Relaxed surfaces of Cu3SbTe (P4/nmm)

Miller indices refer to the conventional cell with roughly a = 4.0 Å, c = 12.3 Å. A slab's termination, or an adsorbate's site, needn't be the most stable one. Unless it was free, the lattice is the bulk crystal's, which may come from another functional.

A (001) slab with F added as an adsorbate (Cu24FSb8Te8), relaxed in r2SCAN with the first 20 atoms held:
41
Lattice="8.0221 0 0 0 8.0221 0 0 0 23.5554" pbc="T T F"
Te 3.008 3.008 5.902
Te 7.019 3.008 5.902
Te 3.008 7.019 5.902
Te 7.019 7.019 5.902
Cu 3.008 1.003 7.525
Cu 7.019 1.003 7.525
Cu 1.003 3.008 7.525
Cu 5.014 3.008 7.525
Cu 3.008 5.014 7.525
Cu 7.019 5.014 7.525
Cu 1.003 7.019 7.525
Cu 5.014 7.019 7.525
Cu 3.008 3.008 9.09
Cu 7.019 3.008 9.09
Cu 3.008 7.019 9.09
Cu 7.019 7.019 9.09
Sb 1.003 1.003 9.348
Sb 5.014 1.003 9.348
Sb 1.003 5.014 9.348
Sb 5.014 5.014 9.348
Sb 3.072 7.019 11.685
Sb 6.956 7.019 11.685
Sb 3.009 3.008 11.778
Sb 7.019 3.008 11.778
Cu 1.003 1.046 11.92
Cu 1.003 4.971 11.92
Cu 5.014 1.01 12.008
Cu 5.014 5.007 12.008
Cu 1.003 7.019 13.283
Cu 1.003 3.008 13.482
Cu 2.928 0.939 13.615
Cu 7.1 0.939 13.615
Cu 5.014 3.008 13.584
Cu 2.928 5.078 13.615
Cu 7.1 5.078 13.615
Cu 5.014 7.019 13.559
Te 5.014 0.993 15.173
Te 5.014 5.024 15.173
Te 1.003 0.451 15.393
F 1.003 3.008 15.414
Te 1.003 5.566 15.393

A (001) slab with F added as an adsorbate (Cu24FSb8Te8), relaxed in r2SCAN with the first 20 atoms held:
41
Lattice="8.0221 0 0 0 8.0221 0 0 0 23.5554" pbc="T T F"
Te 3.008 3.008 5.902
Te 7.019 3.008 5.902
Te 3.008 7.019 5.902
Te 7.019 7.019 5.902
Cu 3.008 1.003 7.525
Cu 7.019 1.003 7.525
Cu 1.003 3.008 7.525
Cu 5.014 3.008 7.525
Cu 3.008 5.014 7.525
Cu 7.019 5.014 7.525
Cu 1.003 7.019 7.525
Cu 5.014 7.019 7.525
Cu 3.008 3.008 9.09
Cu 7.019 3.008 9.09
Cu 3.008 7.019 9.09
Cu 7.019 7.019 9.09
Sb 1.003 1.003 9.348
Sb 5.014 1.003 9.348
Sb 1.003 5.014 9.348
Sb 5.014 5.014 9.348
Sb 3.018 3.008 11.704
Sb 7.009 3.008 11.704
Sb 3.016 7.021 11.727
Sb 7.011 7.021 11.727
Cu 5.014 0.983 11.929
Cu 1.003 4.905 11.915
Cu 1.003 0.933 11.995
Cu 5.014 5.005 11.983
Cu 3.081 1.032 13.535
Cu 6.946 1.032 13.535
Cu 1.003 3.015 13.529
Cu 5.014 2.985 13.545
Cu 2.989 5.009 13.544
Cu 7.039 5.009 13.544
Cu 1.003 6.857 13.48
Cu 5.014 7.044 13.56
Te 1.003 0.997 15.036
Te 5.014 5.011 15.148
Te 5.014 1.014 15.229
Te 1.003 4.96 15.211
F 1.003 1.696 16.908
